Relaxed point defects in NaBa12Ag6 (Im-3)

Each is one defect in a periodic cell, named by the atoms that it adds and removes. Nearby atoms may have rearranged, and its site needn't be the most stable one. Unless it was free, the lattice is the bulk crystal's, which may come from another functional.

One Ag vacancy (Ag17Ba36Na3, net moment 1.9 μB), relaxed in r2SCAN:
56
Lattice="0 0 -12.1108 0 12.1108 0 18.1662 -18.1662 18.1662" pbc="T T T"
Ba 2.295 6.055 -8.274
Ba 3.745 -2.23 -6.055
Ba 3.745 2.23 -6.055
Ag 0.105 4.618 -6.055
Na 6.02 6.055 -6.055
Ag 0.105 7.493 -6.055
Ag 6.01 0 -4.637
Ba 2.295 6.055 -3.836
Ba 6.036 -3.844 -2.28
Ba 8.382 0 -2.262
Ba 6.036 3.844 -2.28
Ba 3.874 0 -2.113
Ba 9.872 -8.343 0
Ag 7.457 -6.055 0
Ba 9.872 -3.768 0
Ag 6.239 -1.433 0
Na 0.013 0 0
Ag 6.239 1.433 0
Ba 2.183 3.787 0
Ag 4.61 6.055 0
Ba 2.183 8.324 0
Ag 12.092 -6.055 1.422
Ba 3.874 0 2.113
Ba 6.036 -3.844 2.28
Ba 8.382 0 2.262
Ba 6.036 3.844 2.28
Ba 12.113 -9.893 3.783
Ba 9.818 -6.055 3.843
Ba 12.113 -2.218 3.783
Ba 14.377 -6.055 3.852
Ag 6.01 0 4.637
Ba 15.935 -14.376 6.055
Ag 13.507 -12.111 6.055
Ba 15.935 -9.846 6.055
Ag 12.095 -7.475 6.055
Ag 12.095 -4.635 6.055
Ba 8.227 -2.284 6.055
Ag 10.658 0 6.055
Ba 8.227 2.284 6.055
Ag 18.154 -12.111 7.484
Ba 12.113 -9.893 8.328
Ba 9.818 -6.055 8.268
Ba 14.377 -6.055 8.259
Ba 12.113 -2.218 8.328
Ba 18.141 -15.965 9.825
Ba 18.141 -8.257 9.825
Ba 15.917 -12.111 9.924
Ag 12.092 -6.055 10.689
Na 12.127 -12.111 12.111
Ba 14.321 -8.301 12.111
Ag 16.777 -6.055 12.111
Ba 14.321 -3.809 12.111
Ba 15.917 -12.111 14.297
Ba 18.141 -15.965 14.397
Ba 18.141 -8.257 14.397
Ag 18.154 -12.111 16.738

One Na vacancy (Ag18Ba36Na2, net moment 1.9 μB), relaxed in r2SCAN:
56
Lattice="0 0 -12.1108 0 12.1108 0 18.1662 -18.1662 18.1662" pbc="T T T"
Ag 0 6.055 -10.69
Ba 0 2.216 -8.332
Ba 2.272 6.055 -8.274
Ba 0 9.895 -8.332
Ba 3.835 -2.277 -6.055
Ag 1.422 0 -6.055
Ba 3.835 2.277 -6.055
Ag 0 4.632 -6.055
Ag 0 7.479 -6.055
Ag 6.04 0 -4.632
Ba 0 2.216 -3.779
Ba 2.272 6.055 -3.837
Ba 0 9.895 -3.779
Ba 6.054 -3.842 -2.274
Ba 6.054 3.842 -2.274
Ba 3.747 0 -2.224
Ba 8.303 0 -2.198
Ag 0 6.055 -1.42
Ba 9.904 -8.321 0
Ag 7.464 -6.055 0
Ba 9.904 -3.79 0
Ag 5.986 -1.422 0
Na 12.108 0 0
Ag 5.986 1.422 0
Ba 2.212 3.772 0
Ag 4.618 6.055 0
Ba 2.212 8.339 0
Ag 12.126 -6.055 1.424
Ba 3.747 0 2.224
Ba 8.303 0 2.198
Ba 6.054 -3.842 2.274
Ba 6.054 3.842 2.274
Ba 12.112 -9.898 3.782
Ba 14.419 -6.055 3.831
Ba 12.112 -2.213 3.782
Ba 9.864 -6.055 3.858
Ag 6.04 0 4.632
Ba 15.954 -14.394 6.055
Ag 13.548 -12.111 6.055
Ba 15.954 -9.827 6.055
Ag 12.181 -7.477 6.055
Na 6.059 -6.055 6.055
Ag 12.181 -4.634 6.055
Ba 8.262 -2.265 6.055
Ag 10.702 0 6.055
Ba 8.262 2.265 6.055
Ba 12.112 -9.898 8.329
Ba 9.864 -6.055 8.253
Ba 14.419 -6.055 8.28
Ba 12.112 -2.213 8.329
Ba 15.894 -12.111 9.892
Ag 12.126 -6.055 10.687
Ba 14.331 -8.333 12.111
Ag 16.744 -6.055 12.111
Ba 14.331 -3.778 12.111
Ba 15.894 -12.111 14.329

One Ba vacancy (Ag18Ba35Na3, net moment 3 μB), relaxed in r2SCAN:
56
Lattice="0 0 -12.1108 0 12.1108 0 18.1662 -18.1662 18.1662" pbc="T T T"
Na 0 0.005 -11.945
Ag 0 6.272 -10.59
Ba 2.215 5.996 -8.118
Ba 0 10.085 -7.997
Ba 3.592 2.209 -6.13
Ba 3.86 -2.351 -5.979
Na 6.035 6.013 -6.04
Ag 0 4.56 -5.866
Ag 0 7.432 -5.914
Ag 1.417 -0.168 -5.325
Ag 5.985 0.058 -4.617
Ba 2.309 6.01 -3.678
Ba 0 2.251 -3.472
Ba 0 9.635 -3.418
Ba 6.023 3.794 -2.305
Ba 6.069 -3.84 -2.248
Ba 3.691 -0.003 -2.21
Ba 8.271 -0.019 -2.173
Ag 0 6.186 -1.284
Ag 4.645 6.045 -0.089
Ba 9.9 -8.33 0.026
Ag 7.491 -6.055 -0.048
Ba 9.975 -3.805 -0.004
Ag 5.929 -1.426 0.038
Ag 6.018 1.418 0.027
Ba 2.188 3.84 0.208
Ba 2.285 8.384 0.219
Ag 12.182 -5.997 1.439
Ba 3.767 0.044 2.222
Ba 8.298 -0.022 2.234
Ba 6.101 -3.862 2.299
Ba 6.082 3.88 2.272
Ba 12.097 -9.895 3.808
Ba 14.476 -6.059 3.846
Ba 12.143 -2.262 3.75
Ba 9.896 -6.074 3.882
Ag 5.992 -0.043 4.667
Ag 13.521 -12.121 5.966
Ag 10.675 0 6.008
Ag 12.237 -7.482 6.094
Ag 12.148 -4.638 6.083
Ba 8.266 -2.274 6.081
Ba 8.191 2.25 6.052
Ba 15.978 -14.326 6.263
Ba 15.881 -9.782 6.275
Ba 9.869 -6.077 8.289
Ba 14.399 -6.012 8.278
Ba 12.084 -2.175 8.327
Ba 12.065 -9.918 8.354
Ba 15.952 -12.17 10.048
Ag 12.174 -6.099 10.723
Ba 14.574 -3.847 12.036
Na 12.132 -0.042 12.126
Ba 14.306 -8.406 12.187
Ag 16.749 -6.224 12.841
Ba 15.857 -12.156 14.488

One interstitial H atom (Ag12Ba24HNa2, net moment 1.8 μB), relaxed in r2SCAN with the lattice free:
39
Lattice="-12.0562 -0.0159 -0.0159 -0.016 -12.0562 -0.016 0.0159 0.0159 12.0562" pbc="T T T"
Ba -9.85 -8.376 0.048
Ag -0.024 -6.068 1.39
Ba -8.372 -11.985 2.179
Ba -6.078 -3.846 2.24
Ba -3.777 -0.025 2.167
Ba -6.162 -8.296 2.258
H -9.071 -9.075 2.957
Ba -11.981 -9.854 3.657
Ba -9.77 -6.166 3.736
Ba -12.048 -2.248 3.691
Ba -2.293 -6.054 3.78
Ag -6.046 -0.01 4.557
Ba -8.292 -9.775 5.867
Ba -3.842 -9.793 5.95
Ag -0.006 -7.476 5.983
Na -6.043 -6.047 5.986
Ag -12.048 -4.662 5.96
Ba -8.249 -2.297 5.979
Ba -3.823 -2.283 5.994
Ag -10.639 -0.028 5.965
Ag -1.412 -0.006 5.966
Ag -6.068 -12.052 7.371
Ba -9.789 -6.082 8.187
Ba -2.279 -6.039 8.206
Ba -0.021 -9.866 8.252
Ba -0.019 -2.235 8.253
Ba -6.05 -8.253 9.735
Ba -6.035 -3.827 9.75
Ba -8.338 -12.052 9.784
Ba -3.775 -0.023 9.797
Ag -0.002 -6.066 10.616
Ag -6.064 -10.643 12.004
Ba -2.228 -8.326 12.037
Ag -7.472 -6.05 12.022
Ag -4.642 -6.057 12.037
Ba -9.862 -3.781 12.008
Ba -2.231 -3.779 12.009
Ag -6.062 -1.416 12.027
Na -0.012 -0.016 12.017
